Relaxed structures from a DFT study of the reaction O-H* + SiMe3(NMe2) → O-SiMe3* + HNMe2 (first ligand exchange) on hydroxylated rutile SnO2(110), with 4.7 terminal OH and 4.7 bridging OH per nm²

They can include metastable forms and reference structures, such as a clean host or a free molecule. Learned potentials proposed many of the starting structures, and made any amorphous part.

A slab (C5H39NO108SiSn48), relaxed in r2SCAN+rVV10 with the first 90 atoms held:
202
Lattice="11.7086 0 0 4.0184 10.9974 0 0 0 35" pbc="T T F"
H 0.828 0.143 6.003
H 3.453 1.976 6.006
H 6.062 3.806 6
H 8.692 5.643 6.003
H 11.317 7.475 6.007
H 13.927 9.304 6.001
O 2.922 1.295 6.444
O 5.537 3.125 6.444
O 8.164 4.962 6.444
O 10.786 6.794 6.445
O 13.402 8.622 6.445
O 4.319 10.459 6.444
H 6.565 1.755 6.693
H 9.187 3.588 6.692
H 11.807 5.422 6.694
H 2.718 7.256 6.695
H 5.341 9.089 6.694
H 7.963 10.921 6.693
O 7.095 1.01 7.107
O 9.716 2.843 7.107
O 12.337 4.676 7.109
O 3.249 6.51 7.108
O 5.871 8.343 7.108
O 8.492 10.176 7.108
O 9.669 0.12 8.24
O 12.29 1.953 8.241
O 3.202 3.786 8.242
O 5.824 5.619 8.24
O 8.445 7.452 8.241
O 11.066 9.284 8.242
Sn 2.659 1.777 8.392
Sn 5.279 3.61 8.392
Sn 7.901 5.443 8.391
Sn 10.522 7.275 8.392
Sn 13.143 9.109 8.392
Sn 4.056 10.942 8.392
Sn 8.5 1.793 8.464
Sn 11.122 3.626 8.466
Sn 2.034 5.459 8.466
Sn 4.655 7.292 8.465
Sn 7.277 9.125 8.466
Sn 9.898 10.958 8.466
O 4.719 1.633 8.638
O 7.339 3.466 8.635
O 9.961 5.299 8.638
O 12.582 7.132 8.639
O 3.494 8.965 8.635
O 6.116 10.798 8.637
O 7.262 0.776 9.745
O 9.883 2.609 9.745
O 12.504 4.442 9.746
O 3.417 6.274 9.745
O 6.038 8.107 9.745
O 8.659 9.94 9.746
O 11.658 0.071 10.449
O 2.571 1.904 10.45
O 5.192 3.738 10.449
O 7.813 5.571 10.449
O 10.434 7.403 10.45
O 13.055 9.236 10.45
Sn 1.314 0.911 11.747
O 5.114 1.058 11.712
Sn 3.936 2.744 11.747
O 7.735 2.891 11.712
Sn 6.556 4.577 11.747
O 10.356 4.724 11.713
Sn 9.178 6.41 11.747
O 12.977 6.557 11.713
Sn 11.799 8.243 11.747
O 3.89 8.39 11.713
Sn 14.42 10.076 11.748
O 6.511 10.223 11.714
Sn 7.173 0.905 11.802
Sn 9.794 2.737 11.802
Sn 12.415 4.57 11.802
Sn 3.328 6.403 11.802
Sn 5.949 8.236 11.802
Sn 8.57 10.069 11.802
O 9.226 0.759 11.857
O 11.847 2.592 11.857
O 2.76 4.425 11.857
O 5.381 6.258 11.858
O 8.002 8.091 11.858
O 10.623 9.924 11.857
O 2.657 1.782 13.054
O 5.278 3.615 13.054
O 7.899 5.448 13.054
O 10.52 7.281 13.055
O 13.141 9.114 13.055
O 4.054 10.947 13.054
O 7.12 0.977 13.847
O 9.744 2.811 13.846
O 12.367 4.644 13.849
O 5.896 8.305 13.848
O 8.519 10.142 13.847
O 3.278 6.475 13.851
O 9.64 0.164 15.042
O 12.263 1.999 15.044
O 3.175 3.83 15.043
O 5.795 5.663 15.045
O 8.42 7.497 15.043
O 11.038 9.33 15.04
Sn 11.693 0.021 15.099
Sn 8.465 1.846 15.149
Sn 2.607 1.853 15.1
Sn 5.227 3.686 15.099
Sn 7.849 5.52 15.097
Sn 10.472 7.352 15.101
Sn 7.242 9.177 15.15
Sn 13.091 9.184 15.102
Sn 5.844 0.013 15.154
O 4.666 1.698 15.191
O 7.287 3.532 15.191
Sn 11.088 3.682 15.155
O 9.909 5.366 15.188
Sn 13.711 5.513 15.159
O 12.53 7.198 15.194
Sn 4.617 7.344 15.165
O 3.441 9.031 15.188
O 6.063 10.864 15.192
O 9.831 2.678 16.444
O 5.995 8.179 16.449
O 7.21 0.852 16.451
O 12.455 4.519 16.456
O 3.362 6.343 16.465
O 8.608 10.014 16.451
O 11.602 0.152 17.153
O 2.518 1.986 17.157
O 5.137 3.811 17.157
O 7.758 5.65 17.151
O 10.389 7.483 17.158
O 12.996 9.312 17.159
O 10.295 4.784 18.233
O 3.841 8.458 18.214
O 5.061 1.122 18.268
O 7.685 2.953 18.27
O 12.929 6.618 18.301
O 6.463 10.29 18.262
Sn 1.278 0.961 18.432
Sn 3.898 2.797 18.438
Sn 6.525 4.627 18.428
Sn 9.145 6.462 18.427
Sn 14.388 10.122 18.433
Sn 7.123 0.975 18.508
Sn 9.745 2.808 18.496
Sn 12.36 4.644 18.513
Sn 3.278 6.483 18.537
Sn 5.894 8.313 18.501
Sn 11.768 8.293 18.451
Sn 8.52 10.142 18.507
O 9.199 0.802 18.664
O 11.819 2.632 18.65
O 2.73 4.471 18.696
O 5.361 6.297 18.66
O 7.972 8.135 18.666
O 10.596 9.967 18.669
O 2.685 1.742 19.797
O 5.316 3.569 19.792
O 7.933 5.41 19.785
O 10.544 7.236 19.796
O 13.18 9.074 19.798
O 4.086 10.906 19.79
H 3.214 0.994 20.205
H 5.851 2.815 20.192
H 8.459 4.668 20.203
H 11.065 6.473 20.198
H 13.727 8.329 20.211
H 4.626 10.153 20.19
O 3.109 7.091 20.445
O 5.593 8.783 20.447
O 6.853 1.456 20.46
O 9.508 3.3 20.451
O 11.974 5.058 20.453
O 8.263 10.623 20.46
H 11.338 4.398 20.777
H 4.942 8.148 20.793
H 6.31 0.775 20.883
H 9.01 2.609 20.91
H 7.746 9.937 20.904
H 2.974 6.43 21.19
H 5.673 5.999 21.385
H 2.118 3.91 21.722
H 3.874 3.866 21.899
C 2.943 4.134 22.401
C 5.853 5.749 22.432
H 6.098 4.685 22.478
N 2.94 5.563 22.725
H 12.558 5.712 22.673
H 3.776 8.477 22.75
H 6.738 6.304 22.752
H 2.831 3.504 23.296
C 13.382 5.949 23.349
Si 4.394 6.185 23.506
H 13.367 7.023 23.542
C 4.198 8.038 23.657
H 5.172 8.503 23.827
H 13.21 5.424 24.3
H 3.553 8.315 24.493
H 4.721 4.351 25.157
C 4.612 5.437 25.208
H 5.506 5.833 25.695
H 3.761 5.657 25.858

A slab (C5H39NO108SiSn48), relaxed in r2SCAN+rVV10 with the first 90 atoms held:
202
Lattice="11.7086 0 0 4.0184 10.9974 0 0 0 35" pbc="T T F"
H 0.828 0.143 6.003
H 3.453 1.976 6.006
H 6.062 3.806 6
H 8.692 5.643 6.003
H 11.317 7.475 6.007
H 13.927 9.304 6.001
O 2.922 1.295 6.444
O 5.537 3.125 6.444
O 8.164 4.962 6.444
O 10.786 6.794 6.445
O 13.402 8.622 6.445
O 4.319 10.459 6.444
H 6.565 1.755 6.693
H 9.187 3.588 6.692
H 11.807 5.422 6.694
H 2.718 7.256 6.695
H 5.341 9.089 6.694
H 7.963 10.921 6.693
O 7.095 1.01 7.107
O 9.716 2.843 7.107
O 12.337 4.676 7.109
O 3.249 6.51 7.108
O 5.871 8.343 7.108
O 8.492 10.176 7.108
O 9.669 0.12 8.24
O 12.29 1.953 8.241
O 3.202 3.786 8.242
O 5.824 5.619 8.24
O 8.445 7.452 8.241
O 11.066 9.284 8.242
Sn 2.659 1.777 8.392
Sn 5.279 3.61 8.392
Sn 7.901 5.443 8.391
Sn 10.522 7.275 8.392
Sn 13.143 9.109 8.392
Sn 4.056 10.942 8.392
Sn 8.5 1.793 8.464
Sn 11.122 3.626 8.466
Sn 2.034 5.459 8.466
Sn 4.655 7.292 8.465
Sn 7.277 9.125 8.466
Sn 9.898 10.958 8.466
O 4.719 1.633 8.638
O 7.339 3.466 8.635
O 9.961 5.299 8.638
O 12.582 7.132 8.639
O 3.494 8.965 8.635
O 6.116 10.798 8.637
O 7.262 0.776 9.745
O 9.883 2.609 9.745
O 12.504 4.442 9.746
O 3.417 6.274 9.745
O 6.038 8.107 9.745
O 8.659 9.94 9.746
O 11.658 0.071 10.449
O 2.571 1.904 10.45
O 5.192 3.738 10.449
O 7.813 5.571 10.449
O 10.434 7.403 10.45
O 13.055 9.236 10.45
Sn 1.314 0.911 11.747
O 5.114 1.058 11.712
Sn 3.936 2.744 11.747
O 7.735 2.891 11.712
Sn 6.556 4.577 11.747
O 10.356 4.724 11.713
Sn 9.178 6.41 11.747
O 12.977 6.557 11.713
Sn 11.799 8.243 11.747
O 3.89 8.39 11.713
Sn 14.42 10.076 11.748
O 6.511 10.223 11.714
Sn 7.173 0.905 11.802
Sn 9.794 2.737 11.802
Sn 12.415 4.57 11.802
Sn 3.328 6.403 11.802
Sn 5.949 8.236 11.802
Sn 8.57 10.069 11.802
O 9.226 0.759 11.857
O 11.847 2.592 11.857
O 2.76 4.425 11.857
O 5.381 6.258 11.858
O 8.002 8.091 11.858
O 10.623 9.924 11.857
O 2.657 1.782 13.054
O 5.278 3.615 13.054
O 7.899 5.448 13.054
O 10.52 7.281 13.055
O 13.141 9.114 13.055
O 4.054 10.947 13.054
O 7.123 0.976 13.847
O 9.744 2.809 13.848
O 12.366 4.642 13.848
O 3.279 6.476 13.849
O 5.899 8.308 13.85
O 8.518 10.139 13.849
O 9.641 0.164 15.046
O 12.263 1.998 15.045
O 3.176 3.832 15.045
O 5.797 5.664 15.046
O 8.417 7.496 15.048
O 11.039 9.329 15.046
Sn 11.695 0.019 15.1
Sn 2.607 1.853 15.098
Sn 5.229 3.686 15.099
Sn 7.85 5.518 15.1
Sn 10.471 7.351 15.1
Sn 13.091 9.184 15.099
Sn 5.844 0.013 15.152
O 4.666 1.699 15.19
Sn 8.466 1.846 15.154
O 7.288 3.531 15.19
Sn 11.087 3.679 15.153
O 9.909 5.364 15.191
Sn 13.709 5.513 15.155
O 12.53 7.197 15.189
Sn 4.622 7.345 15.157
O 3.441 9.03 15.194
Sn 7.24 9.177 15.16
O 6.063 10.864 15.191
O 7.21 0.849 16.451
O 9.832 2.684 16.453
O 12.451 4.518 16.451
O 3.364 6.353 16.455
O 5.982 8.184 16.46
O 8.608 10.018 16.453
O 11.607 0.144 17.157
O 2.521 1.98 17.153
O 5.142 3.812 17.156
O 7.763 5.64 17.157
O 10.386 7.475 17.157
O 13.004 9.306 17.157
O 5.066 1.118 18.267
O 7.684 2.953 18.265
O 10.305 4.785 18.274
O 12.925 6.618 18.263
O 3.843 8.451 18.293
O 6.456 10.287 18.264
Sn 1.283 0.963 18.432
Sn 3.905 2.792 18.432
Sn 6.524 4.626 18.437
Sn 9.145 6.459 18.435
Sn 11.765 8.29 18.438
Sn 14.386 10.12 18.432
Sn 7.123 0.976 18.507
Sn 9.745 2.807 18.509
Sn 12.366 4.643 18.507
Sn 3.28 6.47 18.512
Sn 5.901 8.311 18.525
Sn 8.52 10.139 18.509
O 7.983 8.132 18.646
O 9.198 0.797 18.66
O 11.823 2.637 18.66
O 2.733 4.462 18.66
O 5.355 6.298 18.667
O 10.598 9.965 18.668
O 2.699 1.732 19.787
O 5.308 3.574 19.795
O 7.929 5.41 19.797
O 10.55 7.24 19.797
O 13.172 9.07 19.798
O 4.049 10.957 19.785
H 3.23 0.974 20.188
H 5.838 2.827 20.206
H 8.459 4.663 20.207
H 11.081 6.496 20.209
H 13.699 8.315 20.201
H 4.555 10.305 20.329
O 6.87 1.469 20.456
O 9.473 3.275 20.461
O 12.117 5.121 20.462
O 2.991 6.93 20.459
O 5.724 8.782 20.478
O 8.235 10.608 20.458
H 6.374 0.778 20.917
H 8.922 2.597 20.88
H 11.593 4.438 20.904
H 2.438 6.253 20.876
H 7.65 9.944 20.857
H 5.262 8.084 20.961
H 9.643 0.413 21.518
H 1.45 2.401 21.822
H 11.402 2.243 21.902
H 3.459 8.679 22.159
C 12.33 2.056 22.446
C 9.549 0.43 22.606
H 2.863 0.691 22.597
N 0.767 0.633 22.723
H 9.294 1.447 22.916
H 12.724 10.784 22.87
C 3.591 8.974 23.202
C 2.08 0.329 23.271
H 12.326 2.673 23.362
H 6.227 10.248 23.38
Si 15.123 10.817 23.439
H 4.56 8.597 23.538
H 14.533 8.452 23.781
H 2.255 0.797 24.254
C 11.006 0.182 25.277
H 10.957 1.257 25.469
H 14.134 10.726 25.721
H 4.184 10.787 25.812

A slab (C5H39NO108SiSn48), relaxed in r2SCAN+rVV10 with the first 90 atoms held:
202
Lattice="11.7086 0 0 4.0184 10.9974 0 0 0 35" pbc="T T F"
H 0.828 0.143 6.003
H 3.453 1.976 6.006
H 6.062 3.806 6
H 8.692 5.643 6.003
H 11.317 7.475 6.007
H 13.927 9.304 6.001
O 2.922 1.295 6.444
O 5.537 3.125 6.444
O 8.164 4.962 6.444
O 10.786 6.794 6.445
O 13.402 8.622 6.445
O 4.319 10.459 6.444
H 6.565 1.755 6.693
H 9.187 3.588 6.692
H 11.807 5.422 6.694
H 2.718 7.256 6.695
H 5.341 9.089 6.694
H 7.963 10.921 6.693
O 7.095 1.01 7.107
O 9.716 2.843 7.107
O 12.337 4.676 7.109
O 3.249 6.51 7.108
O 5.871 8.343 7.108
O 8.492 10.176 7.108
O 9.669 0.12 8.24
O 12.29 1.953 8.241
O 3.202 3.786 8.242
O 5.824 5.619 8.24
O 8.445 7.452 8.241
O 11.066 9.284 8.242
Sn 2.659 1.777 8.392
Sn 5.279 3.61 8.392
Sn 7.901 5.443 8.391
Sn 10.522 7.275 8.392
Sn 13.143 9.109 8.392
Sn 4.056 10.942 8.392
Sn 8.5 1.793 8.464
Sn 11.122 3.626 8.466
Sn 2.034 5.459 8.466
Sn 4.655 7.292 8.465
Sn 7.277 9.125 8.466
Sn 9.898 10.958 8.466
O 4.719 1.633 8.638
O 7.339 3.466 8.635
O 9.961 5.299 8.638
O 12.582 7.132 8.639
O 3.494 8.965 8.635
O 6.116 10.798 8.637
O 7.262 0.776 9.745
O 9.883 2.609 9.745
O 12.504 4.442 9.746
O 3.417 6.274 9.745
O 6.038 8.107 9.745
O 8.659 9.94 9.746
O 11.658 0.071 10.449
O 2.571 1.904 10.45
O 5.192 3.738 10.449
O 7.813 5.571 10.449
O 10.434 7.403 10.45
O 13.055 9.236 10.45
Sn 1.314 0.911 11.747
O 5.114 1.058 11.712
Sn 3.936 2.744 11.747
O 7.735 2.891 11.712
Sn 6.556 4.577 11.747
O 10.356 4.724 11.713
Sn 9.178 6.41 11.747
O 12.977 6.557 11.713
Sn 11.799 8.243 11.747
O 3.89 8.39 11.713
Sn 14.42 10.076 11.748
O 6.511 10.223 11.714
Sn 7.173 0.905 11.802
Sn 9.794 2.737 11.802
Sn 12.415 4.57 11.802
Sn 3.328 6.403 11.802
Sn 5.949 8.236 11.802
Sn 8.57 10.069 11.802
O 9.226 0.759 11.857
O 11.847 2.592 11.857
O 2.76 4.425 11.857
O 5.381 6.258 11.858
O 8.002 8.091 11.858
O 10.623 9.924 11.857
O 2.657 1.782 13.054
O 5.278 3.615 13.054
O 7.899 5.448 13.054
O 10.52 7.281 13.055
O 13.141 9.114 13.055
O 4.054 10.947 13.054
O 7.122 0.976 13.849
O 9.743 2.809 13.848
O 12.364 4.642 13.847
O 3.278 6.475 13.847
O 5.899 8.308 13.848
O 8.521 10.141 13.849
O 9.641 0.164 15.045
O 12.262 1.998 15.045
O 3.176 3.831 15.045
O 5.797 5.664 15.045
O 8.417 7.496 15.046
O 11.039 9.33 15.046
Sn 11.694 0.02 15.1
Sn 2.607 1.852 15.1
Sn 5.229 3.686 15.1
Sn 7.85 5.518 15.1
Sn 10.47 7.352 15.101
Sn 13.092 9.184 15.101
Sn 5.845 0.013 15.157
O 4.666 1.699 15.191
Sn 8.465 1.845 15.154
O 7.287 3.532 15.191
Sn 11.086 3.679 15.154
O 9.909 5.365 15.189
Sn 13.708 5.512 15.152
O 12.53 7.198 15.191
Sn 4.622 7.345 15.154
O 3.442 9.03 15.191
Sn 7.242 9.178 15.155
O 6.063 10.863 15.191
O 12.453 4.516 16.449
O 3.365 6.35 16.449
O 7.211 0.852 16.456
O 9.83 2.683 16.452
O 5.985 8.185 16.454
O 8.607 10.015 16.453
O 11.606 0.145 17.155
O 2.52 1.976 17.156
O 5.143 3.81 17.157
O 7.762 5.643 17.156
O 10.382 7.48 17.157
O 13.003 9.312 17.159
O 5.062 1.119 18.264
O 7.686 2.953 18.276
O 10.306 4.79 18.255
O 12.926 6.619 18.265
O 3.836 8.45 18.272
O 6.462 10.285 18.27
Sn 1.282 0.96 18.435
Sn 3.903 2.792 18.436
Sn 6.524 4.627 18.438
Sn 9.144 6.461 18.435
Sn 11.766 8.291 18.438
Sn 14.387 10.125 18.435
Sn 7.123 0.976 18.515
Sn 9.745 2.814 18.507
Sn 12.365 4.642 18.506
Sn 3.279 6.471 18.503
Sn 5.898 8.307 18.513
Sn 8.521 10.141 18.511
O 9.202 0.805 18.675
O 11.821 2.633 18.659
O 2.731 4.463 18.655
O 5.356 6.299 18.654
O 7.976 8.134 18.665
O 10.599 9.964 18.662
O 2.683 1.748 19.797
O 5.308 3.575 19.795
O 7.928 5.413 19.795
O 10.552 7.24 19.797
O 13.169 9.083 19.799
O 4.08 10.91 19.79
H 3.21 1.006 20.218
H 5.837 2.827 20.207
H 8.462 4.668 20.207
H 11.084 6.492 20.204
H 13.699 8.355 20.232
H 4.599 10.16 20.21
O 9.51 3.34 20.45
O 6.842 1.445 20.463
O 12.097 5.113 20.458
O 3.02 6.913 20.455
O 5.633 8.791 20.457
O 8.272 10.624 20.462
H 6.285 0.77 20.878
H 9.068 2.639 20.95
H 11.528 4.444 20.867
H 2.479 6.223 20.866
H 5.045 8.157 20.896
H 7.757 9.939 20.911
H 9.959 0.638 21.542
H 5.66 10.744 22.046
C 10.031 0.887 22.603
H 13.538 7.716 22.613
H 10.333 1.935 22.689
H 12.945 9.375 22.723
H 1.423 1.337 22.782
H 4.16 7.239 22.863
C 1.339 0.261 22.959
H 9.039 0.791 23.049
N 15.017 9.153 23.004
C 13.654 8.664 23.149
H 5.291 8.524 23.313
C 4.272 8.157 23.45
Si 15.317 10.812 23.458
H 2.058 0.002 23.74
H 13.375 8.48 24.2
H 4.146 7.886 24.511
C 11.129 0.06 25.311
H 11.321 1.1 25.589
H 14.142 10.805 25.658
H 4.148 10.436 25.863

A slab (C5H39NO108SiSn48), relaxed in r2SCAN+rVV10 with the first 90 atoms held:
202
Lattice="11.7086 0 0 4.0184 10.9974 0 0 0 35" pbc="T T F"
H 0.828 0.143 6.003
H 3.453 1.976 6.006
H 6.062 3.806 6
H 8.692 5.643 6.003
H 11.317 7.475 6.007
H 13.927 9.304 6.001
O 2.922 1.295 6.444
O 5.537 3.125 6.444
O 8.164 4.962 6.444
O 10.786 6.794 6.445
O 13.402 8.622 6.445
O 4.319 10.459 6.444
H 6.565 1.755 6.693
H 9.187 3.588 6.692
H 11.807 5.422 6.694
H 2.718 7.256 6.695
H 5.341 9.089 6.694
H 7.963 10.921 6.693
O 7.095 1.01 7.107
O 9.716 2.843 7.107
O 12.337 4.676 7.109
O 3.249 6.51 7.108
O 5.871 8.343 7.108
O 8.492 10.176 7.108
O 9.669 0.12 8.24
O 12.29 1.953 8.241
O 3.202 3.786 8.242
O 5.824 5.618 8.24
O 8.445 7.452 8.241
O 11.066 9.284 8.242
Sn 2.659 1.777 8.392
Sn 5.279 3.61 8.392
Sn 7.901 5.443 8.391
Sn 10.522 7.275 8.392
Sn 13.143 9.109 8.392
Sn 4.056 10.942 8.392
Sn 8.5 1.793 8.464
Sn 11.122 3.626 8.466
Sn 2.034 5.459 8.466
Sn 4.655 7.292 8.465
Sn 7.277 9.125 8.466
Sn 9.898 10.958 8.466
O 4.719 1.633 8.638
O 7.339 3.466 8.635
O 9.961 5.299 8.638
O 12.582 7.132 8.638
O 3.494 8.965 8.635
O 6.116 10.798 8.637
O 7.262 0.776 9.745
O 9.883 2.609 9.745
O 12.504 4.442 9.746
O 3.417 6.274 9.746
O 6.038 8.107 9.745
O 8.659 9.94 9.746
O 11.658 0.071 10.449
O 2.571 1.904 10.45
O 5.192 3.738 10.449
O 7.813 5.57 10.449
O 10.434 7.403 10.45
O 13.056 9.236 10.45
Sn 1.314 0.911 11.747
O 5.114 1.058 11.712
Sn 3.936 2.744 11.747
O 7.735 2.891 11.712
Sn 6.556 4.577 11.747
O 10.356 4.724 11.713
Sn 9.178 6.41 11.747
O 12.977 6.557 11.713
Sn 11.799 8.243 11.747
O 3.89 8.39 11.713
Sn 14.42 10.076 11.748
O 6.511 10.223 11.714
Sn 7.173 0.904 11.802
Sn 9.794 2.737 11.802
Sn 12.415 4.57 11.802
Sn 3.328 6.403 11.802
Sn 5.949 8.236 11.802
Sn 8.57 10.069 11.802
O 9.226 0.759 11.857
O 11.847 2.592 11.857
O 2.76 4.425 11.858
O 5.381 6.258 11.858
O 8.002 8.091 11.858
O 10.623 9.924 11.857
O 2.657 1.782 13.054
O 5.278 3.615 13.054
O 7.899 5.448 13.054
O 10.52 7.28 13.054
O 13.141 9.114 13.054
O 4.054 10.947 13.054
O 7.12 0.978 13.843
O 9.743 2.811 13.847
O 12.367 4.645 13.846
O 8.521 10.129 13.847
O 3.288 6.467 13.85
O 5.905 8.299 13.852
O 9.639 0.166 15.035
O 12.262 1.999 15.039
Sn 5.843 0.012 15.141
Sn 11.696 0.015 15.097
Sn 2.603 1.847 15.106
Sn 8.467 1.844 15.149
Sn 5.227 3.681 15.097
Sn 11.089 3.678 15.149
O 3.172 3.827 15.061
Sn 7.852 5.515 15.099
Sn 13.712 5.515 15.15
O 5.797 5.659 15.057
Sn 10.476 7.351 15.096
O 8.421 7.494 15.057
Sn 13.1 9.186 15.109
O 11.046 9.331 15.06
O 4.662 1.696 15.189
O 7.287 3.529 15.189
O 9.911 5.363 15.19
O 12.535 7.201 15.189
Sn 4.626 7.345 15.165
O 3.445 9.024 15.177
Sn 7.238 9.172 15.165
O 6.067 10.86 15.181
O 7.198 0.861 16.442
O 12.446 4.529 16.447
O 8.607 10.027 16.445
O 9.829 2.688 16.452
O 3.36 6.357 16.458
O 5.977 8.191 16.474
O 11.612 0.125 17.129
O 2.503 1.949 17.172
O 5.139 3.79 17.153
O 7.77 5.628 17.153
O 10.412 7.464 17.15
O 13.05 9.311 17.176
O 5.055 1.115 18.282
O 7.685 2.959 18.287
O 10.298 4.783 18.301
O 12.932 6.62 18.279
O 3.86 8.443 18.35
O 6.469 10.27 18.317
Sn 3.886 2.784 18.425
Sn 6.518 4.622 18.425
Sn 9.152 6.461 18.42
Sn 11.784 8.304 18.423
Sn 1.247 0.93 18.462
Sn 7.115 0.982 18.492
Sn 9.753 2.793 18.507
Sn 12.364 4.65 18.497
Sn 3.287 6.468 18.514
Sn 8.531 10.128 18.495
Sn 14.427 10.143 18.488
O 5.351 6.277 18.649
O 8.009 8.129 18.597
Sn 5.911 8.306 18.557
O 9.168 0.8 18.655
O 11.826 2.663 18.661
O 2.726 4.457 18.662
O 10.608 9.969 18.651
O 11.712 0.017 19.761
O 2.698 1.724 19.82
O 5.294 3.571 19.792
O 7.922 5.422 19.796
O 10.557 7.257 19.79
O 13.17 9.063 19.823
H 3.244 0.96 20.168
H 5.822 2.82 20.193
H 8.449 4.681 20.202
H 11.089 6.517 20.198
H 13.691 8.298 20.204
O 6.846 1.445 20.46
O 9.459 3.212 20.484
O 12.104 5.095 20.474
O 2.979 6.864 20.479
O 8.289 10.558 20.468
O 5.931 8.475 20.554
H 8.789 2.588 20.804
H 11.482 4.455 20.845
H 2.385 6.187 20.837
H 7.756 9.839 20.843
H 6.294 0.76 20.866
H 5.513 7.687 20.92
H 0.219 0.246 21.233
H 9.187 0.21 21.383
H 1.116 2.393 21.663
H 11.078 2.342 21.971
H 3.502 8.574 22.044
H 2.494 0.613 22.163
N 0.39 0.514 22.278
C 12.052 2 22.324
H 5.847 9.974 22.303
C 9.164 0.278 22.472
C 1.735 0.004 22.651
H 8.92 1.306 22.746
H 12.357 10.641 22.806
C 3.358 8.885 23.082
Si 14.766 10.703 23.235
H 12.234 2.345 23.342
H 14.202 8.336 23.464
H 1.874 0.068 23.732
H 4.232 8.563 23.652
C 10.911 0.295 24.996
H 10.756 1.371 25.089
H 0.164 0.042 25.444
H 14.157 10.803 25.596
